Relaxed crystal structures

Y4BiS2 (Cmcm), relaxed in r2SCAN+rVV10:
{"group": "Cmcm", "cell": {"a": 4.073, "b": 12.892, "c": 13.323}, "sites": [["Y", "4a", 0, 0, 0], ["Y", "4c", 0, 0.4305, 0.25], ["Y", "8f", 0, 0.263, 0.6136], ["Bi", "4c", 0, 0.1108, 0.25], ["S", "8f", 0, 0.3682, 0.059]]}

Ca6Bi2S3 (C2/m), relaxed in r2SCAN+rVV10:
{"group": "C2/m", "cell": {"a": 7.271, "b": 12.503, "c": 7.637, "beta": 108.11}, "sites": [["Ca", "4i", 0.2418, 0, 0.2801], ["Ca", "8j", 0.2721, 0.3232, 0.2831], ["Bi", "4g", 0, 0.1683, 0], ["S", "2c", 0, 0, 0.5], ["S", "4h", 0, 0.6584, 0.5]]}

Li7BiS2 (I41md), relaxed in r2SCAN+rVV10:
{"group": "I4_1md", "cell": {"a": 7.88, "c": 10.789}, "sites": [["Li", "8b", 0, 0.1513, 0.265], ["Li", "16c", 0.1972, 0.3205, 0.0443], ["Li", "4a", 0, 0, 0.5057], ["Bi", "4a", 0, 0, -0.0085], ["S", "8b", 0, 0.2616, 0.616]]}

Na7BiS2 (I41md), relaxed in r2SCAN+rVV10:
{"group": "I4_1md", "cell": {"a": 8.985, "c": 12.242}, "sites": [["Na", "8b", 0, 0.1548, 0.265], ["Na", "16c", 0.1923, 0.3191, 0.0412], ["Na", "4a", 0, 0, 0.5078], ["Bi", "4a", 0, 0, -0.0133], ["S", "8b", 0, 0.2635, 0.6139]]}

Ba5Bi2S2 (Cmc21), relaxed in r2SCAN+rVV10:
{"group": "Cmc2_1", "cell": {"a": 4.818, "b": 15.35, "c": 19.858}, "sites": [["Ba", "4a", 0, 0.3593, 0.048], ["Ba", "4a", 0, 0.0686, 0.1477], ["Ba", "4a", 0, 0.8215, 0.2639], ["Ba", "4a", 0, 0.6267, 0.9522], ["Ba", "4a", 0, 0.8961, 0.8661], ["Bi", "4a", 0, 0.4812, 0.272], ["Bi", "4a", 0, 0.722, 0.111], ["S", "4a", 0, -0.006, 0.9995], ["S", "4a", 0, 0.2646, 0.9053]]}

Li7BiS2 (I4/mmm), relaxed in r2SCAN+rVV10:
{"group": "I4/mmm", "cell": {"a": 4.23, "c": 18.64}, "sites": [["Li", "8g", 0, 0.5, 0.1021], ["Li", "4d", 0, 0.5, 0.25], ["Li", "2b", 0, 0, 0.5], ["Bi", "2a", 0, 0, 0], ["S", "4e", 0, 0, 0.3244]]}

Li7BiS2 (C2/m), relaxed in r2SCAN+rVV10:
{"group": "C2/m", "cell": {"a": 13.828, "b": 5.96, "c": 8.631, "beta": 108.14}, "sites": [["Li", "4g", 0, 0.256, 0], ["Li", "8j", 0.862, 0.2593, 0.2007], ["Li", "8j", 0.1618, 0.2456, 0.3601], ["Li", "4h", 0, 0.2495, 0.5], ["Li", "4i", 0.7016, 0, 0.1161], ["Bi", "4i", 0.1751, 0, 0.0922], ["S", "4i", 0.5131, 0, 0.2706], ["S", "4i", 0.8377, 0, 0.4122]]}

Li7BiS2 (C2/m), relaxed in r2SCANh:
{"group": "C2/m", "cell": {"a": 13.885, "b": 5.97, "c": 8.65, "beta": 108.2}, "sites": [["Li", "4g", 0, 0.2553, 0], ["Li", "8j", 0.862, 0.2597, 0.2007], ["Li", "8j", 0.1609, 0.2447, 0.3598], ["Li", "4h", 0, 0.2496, 0.5], ["Li", "4i", 0.7029, 0, 0.1167], ["Bi", "4i", 0.1751, 0, 0.0923], ["S", "4i", 0.5128, 0, 0.2709], ["S", "4i", 0.8384, 0, 0.4122]]}

Li7BiS2 (P41212), relaxed in r2SCAN+rVV10:
{"group": "P4_12_12", "cell": {"a": 7.737, "c": 11.395}, "sites": [["Li", "8b", 0.2981, 0.1788, 0.2634], ["Li", "8b", 0.4419, 0.9376, 0.0748], ["Li", "8b", 0.0366, 1.0394, 0.1348], ["Li", "4a", 0.7551, 0.7551, 0], ["Bi", "4a", 0.2657, 0.2657, 0], ["S", "8b", 0.2388, 0.5245, 0.5996]]}

Li7BiS2 (Pnma), relaxed in r2SCAN+rVV10:
{"group": "Pnma", "cell": {"a": 7.71, "b": 7.855, "c": 11.1}, "sites": [["Li", "4c", 0.0206, 0.25, 0.124], ["Li", "4c", 0.078, 0.25, 0.372], ["Li", "4c", 0.3834, 0.25, 0.6119], ["Li", "8d", 0.1726, 0.0432, 0.8083], ["Li", "8d", 0.1944, 0.5534, 0.5518], ["Bi", "4c", 0.4951, 0.25, 0.871], ["S", "4a", 0, 0, 0], ["S", "4c", 0.2984, 0.25, 0.2254]]}

Li7BiS2 (I41/amd), relaxed in r2SCAN+rVV10:
{"group": "I4_1/amd", "origin": 2, "cell": {"a": 7.83, "c": 11.645}, "sites": [["Li", "4a", 0, 0.75, 0.125], ["Li", "8e", 0, 0.25, 0.111], ["Li", "16f", 0.2954, 0, 0], ["Bi", "4b", 0, 0.25, 0.375], ["S", "8c", 0, 0, 0]]}
